Relaxed structures from a DFT study of the aqueous equilibrium [NiCl(H2O)5]⁺ ⇌ [NiCl(OH)(H2O)4] + H⁺

They can include metastable forms and fragments. Learned potentials proposed many of the starting structures.

A dissolved species (1 Cl, 10 H, 1 Ni and 5 O atoms, charge +1, triplet), relaxed in B3LYP-D4 in a continuum of water:
17
pbc="F F F"
Ni -0.129 0.138 0.134
Cl -1.171 1.811 1.436
O 1.366 1.477 -0.496
O 0.762 -1.373 -1.037
O -1.277 0.611 -1.567
O 1.122 -0.492 1.706
O -1.558 -1.29 0.71
H 1.453 1.54 -1.461
H 1.146 2.377 -0.201
H 0.836 -1.143 -1.978
H 1.663 -1.606 -0.76
H -1.803 1.41 -1.395
H -1.928 -0.078 -1.778
H 2.009 -0.098 1.652
H 0.77 -0.196 2.562
H -2.092 -0.964 1.454
H -1.17 -2.126 1.019

A dissolved species (1 Cl, 8 H, 1 Ni and 4 O atoms, charge +1, triplet), relaxed in B3LYP-D4 in a continuum of water:
14
pbc="F F F"
Ni 0.04 0.132 -0.555
Cl 1.578 0.019 -2.256
O -0.689 -1.746 -1.013
O -1.715 0.409 0.498
O 0.3 2.177 -0.395
O 1.145 -0.374 1.094
H 0.275 2.548 0.504
H -1.001 -2.283 -0.265
H -1.692 1.099 1.182
H 2.018 -0.742 0.876
H 1.14 2.475 -0.781
H -0.042 -2.297 -1.484
H -2.079 -0.379 0.934
H 0.72 -1.04 1.661

A dissolved species (1 Cl, 10 H, 1 Ni and 5 O atoms, charge +1, triplet), relaxed in B3LYP-D4 in a continuum of water:
17
pbc="F F F"
Ni 0.138 -0.216 0.003
Cl 1.622 -1.948 -0.613
O -1.443 -1.131 -1.039
O -1.133 1.394 0.496
O -0.563 -1.155 1.752
O 1.602 0.711 1.188
O 0.651 0.912 -1.701
H -1.872 -0.549 -1.689
H -1.104 -1.882 -1.554
H -1.805 1.151 1.154
H -1.631 1.754 -0.257
H 0.16 -1.448 2.331
H -1.075 -1.958 1.564
H 1.576 1.682 1.156
H 2.499 0.467 0.906
H 1.044 1.775 -1.488
H 1.334 0.442 -2.209

A dissolved species (1 Cl, 10 H, 1 Ni and 5 O atoms, charge +1, triplet), relaxed in B3LYP-D4 in a continuum of water:
17
pbc="F F F"
Ni -0.006 -0.262 0.054
Cl 0.302 -2.546 -0.464
O 1.06 -0.483 1.852
O -1.781 -0.533 1.153
O 1.767 0.25 -0.963
O -1.198 0.029 -1.651
O -0.198 1.787 0.517
H 1.543 -1.326 1.853
H 1.736 0.202 1.992
H -1.623 -0.964 2.009
H -2.42 -1.105 0.697
H 2.146 -0.556 -1.352
H 1.632 0.853 -1.713
H -1.025 0.86 -2.123
H -1.052 -0.675 -2.305
H -1.122 2.082 0.554
H 0.238 2.388 -0.109

A dissolved species with 12 outer waters (1 Cl, 34 H, 1 Ni and 17 O atoms, charge +1, triplet), relaxed in B3LYP-D4 in a continuum of water:
53
pbc="F F F"
Ni -0.037 0.484 0.236
Cl -1.076 2.302 1.548
O 1.541 1.689 -0.494
O 0.782 -1.034 -1.016
O -1.228 0.93 -1.458
O 1.166 -0.077 1.841
O -1.397 -0.978 0.847
H 1.453 1.759 -1.477
H 1.547 2.616 -0.142
H 1.313 -0.624 -1.718
H 1.42 -1.625 -0.522
H -1.856 1.681 -1.331
H -1.811 0.146 -1.629
H 2.12 0.026 1.632
H 0.999 0.391 2.695
H -2.117 -0.679 1.459
H -0.928 -1.759 1.243
O 0.049 -3.131 1.635
H 0.149 -3.242 2.593
H 0.952 -2.928 1.306
O 2.493 -2.49 0.399
H 3 -3.159 -0.123
H 3.097 -1.739 0.563
O -4.653 0.528 -0.346
H -4.219 1.378 -0.57
H -4.168 -0.134 -0.877
O -3.48 0.15 2.148
H -3.977 0.278 1.302
H -2.996 0.988 2.262
O -3.092 2.831 -0.831
H -2.659 3.06 0.015
H -3.264 3.671 -1.284
O 3.6 0.132 0.574
H 3.058 0.773 0.058
H 4.356 0.633 0.915
O -0.726 -2.834 -2.601
H -0.152 -2.235 -2.075
H -0.463 -2.686 -3.522
O -2.769 -1.324 -1.499
H -2.349 -1.395 -0.61
H -2.227 -1.929 -2.055
O 0.892 1.494 -3.129
H 0.772 2.296 -3.661
H 0.007 1.301 -2.744
O 3.776 -4.407 -1.073
H 4.584 -4.753 -0.662
H 4.063 -4.088 -1.943
O 0.425 1.219 4.132
H 1.08 1.81 4.535
H -0.15 1.805 3.601
O 1.385 4.127 0.688
H 0.517 3.883 1.068
H 1.197 4.87 0.093

A dissolved species (1 Cl, 9 H, 1 Ni and 5 O atoms, triplet), relaxed in B3LYP-D4 in a continuum of water:
16
pbc="F F F"
Ni 0.001 0.226 0.012
Cl 0.128 2.107 -1.487
O -0.027 1.21 1.729
O -2.142 0.18 -0.132
O -0.001 -1.055 -1.716
O 2.146 0.055 0.014
O -0.061 -1.596 1.139
H 0.038 2.153 1.525
H -2.406 0.81 -0.823
H -2.505 0.553 0.689
H 0.139 -0.479 -2.486
H 0.754 -1.667 -1.721
H 2.473 0.737 -0.597
H 2.469 0.334 0.887
H -0.205 -1.393 2.077
H -0.8 -2.175 0.891

A dissolved species (1 Cl, 9 H, 1 Ni and 5 O atoms, triplet), relaxed in B3LYP-D4 in a continuum of water:
16
pbc="F F F"
Ni -0.043 -0.049 0.025
Cl 0.687 -1.682 -1.603
O -0.576 1.311 1.364
O 0.879 -1.231 1.559
O -0.992 1.024 -1.567
O 1.805 0.995 -0.263
O -1.854 -1.167 0.261
H 1.38 -0.685 2.186
H -1.745 -2 -0.229
H -0.827 1.98 -1.521
H 2.228 0.662 -1.072
H -1.536 1.423 1.344
H 1.677 1.946 -0.415
H 1.531 -1.831 1.161
H -0.614 0.737 -2.414
H -2 -1.433 1.183

A dissolved species (1 Cl, 9 H, 1 Ni and 5 O atoms, triplet), relaxed in B3LYP-D4 in a continuum of water:
16
pbc="F F F"
Ni 0.013 0.063 0.178
Cl 2.395 0.402 -0.073
O -0.23 0.648 -1.868
O -1.929 -0.235 0.433
O 0.333 -0.444 2.231
O -0.137 2.121 0.766
O 0.302 -1.988 -0.379
H -0.123 -1.265 2.477
H -2.385 -0.121 -0.412
H 0.677 2.575 0.492
H -0.407 -2.316 -0.956
H -0.708 -0.01 -2.399
H 0.658 0.694 -2.26
H -0.856 2.585 0.307
H 1.277 -0.63 2.361
H 1.119 -2.079 -0.896

A dissolved species (1 Cl, 9 H, 1 Ni and 5 O atoms, triplet), relaxed in B3LYP-D4 in a continuum of water:
16
pbc="F F F"
Ni 0.153 0.14 0.145
Cl 2.514 0.481 -0.062
O -0.083 0.649 -1.913
O -1.805 -0.127 0.449
O 0.149 -0.342 2.258
O -0.08 2.188 0.695
O 0.452 -1.923 -0.326
H -0.808 -0.527 2.141
H -2.113 -0.921 -0.01
H 0.737 2.663 0.469
H -0.217 -2.284 -0.93
H -0.732 0.092 -2.373
H 0.755 0.507 -2.383
H -0.78 2.627 0.185
H 0.56 -1.201 2.445
H 1.299 -2.021 -0.792

A dissolved species (1 Cl, 7 H, 1 Ni and 4 O atoms, triplet), relaxed in B3LYP-D4 in a continuum of water:
13
pbc="F F F"
Ni 0.007 0.443 0.298
Cl -1.861 1.759 -0.225
O -0.113 -0.814 -1.357
O 1.25 1.84 -0.702
O -1.231 -0.777 1.514
O 1.586 -0.124 1.251
H 1.395 -0.872 1.835
H 0.218 -1.709 -1.174
H 2.069 1.448 -1.046
H -0.959 -1.709 1.554
H 0.811 2.242 -1.469
H -2.147 -0.787 1.188
H -1.025 -0.938 -1.668

A dissolved species with 12 outer waters (1 Cl, 33 H, 1 Ni and 17 O atoms, triplet), relaxed in B3LYP-D4 in a continuum of water:
52
pbc="F F F"
Ni 0.487 -0.604 0.138
Cl 1.366 -2.395 -1.354
O -0.038 0.998 1.291
O 1.284 -1.602 1.823
O -0.51 0.349 -1.498
O 2.355 0.43 -0.173
O -1.267 -1.687 0.505
H 1.321 -1.007 2.602
H -1.786 -1.972 -0.291
H -0.008 1.109 -1.888
H 2.605 0.354 -1.127
H -0.995 1.132 1.246
H 2.172 1.39 -0.039
H 2.178 -1.994 1.682
H -0.686 -0.262 -2.251
H -1.92 -1.201 1.069
O -4.713 -0.463 -1.365
H -5.076 -0.146 -2.205
H -4.109 0.254 -1.056
O -2.85 1.298 -0.382
H -2.916 2.249 -0.554
H -2.005 1.004 -0.804
O -2.041 0.406 4.35
H -2.266 1.294 4.665
H -1.062 0.425 4.207
O 0.954 2.427 -2.458
H 1.104 2.804 -1.557
H 0.482 3.104 -2.964
O -2.803 -2.451 -1.623
H -2.238 -2.196 -2.381
H -3.517 -1.771 -1.594
O 2.694 0.222 -2.878
H 2.157 -0.59 -2.831
H 2.052 0.956 -2.973
O 1.259 2.905 0.193
H 1.57 3.57 0.822
H 0.661 2.243 0.703
O -3.16 -0.309 1.912
H -2.776 0.036 2.753
H -3.146 0.429 1.27
O -0.835 -1.603 -3.413
H -0.047 -2.058 -3.046
H -0.678 -1.51 -4.365
O 0.621 0.359 3.666
H 0.365 0.706 2.73
H 1.214 1.022 4.049
O 3.622 -2.776 0.975
H 4.164 -1.953 0.946
H 3.176 -2.806 0.107
O 4.792 -0.266 0.928
H 3.924 0.075 0.603
H 4.873 0.072 1.833
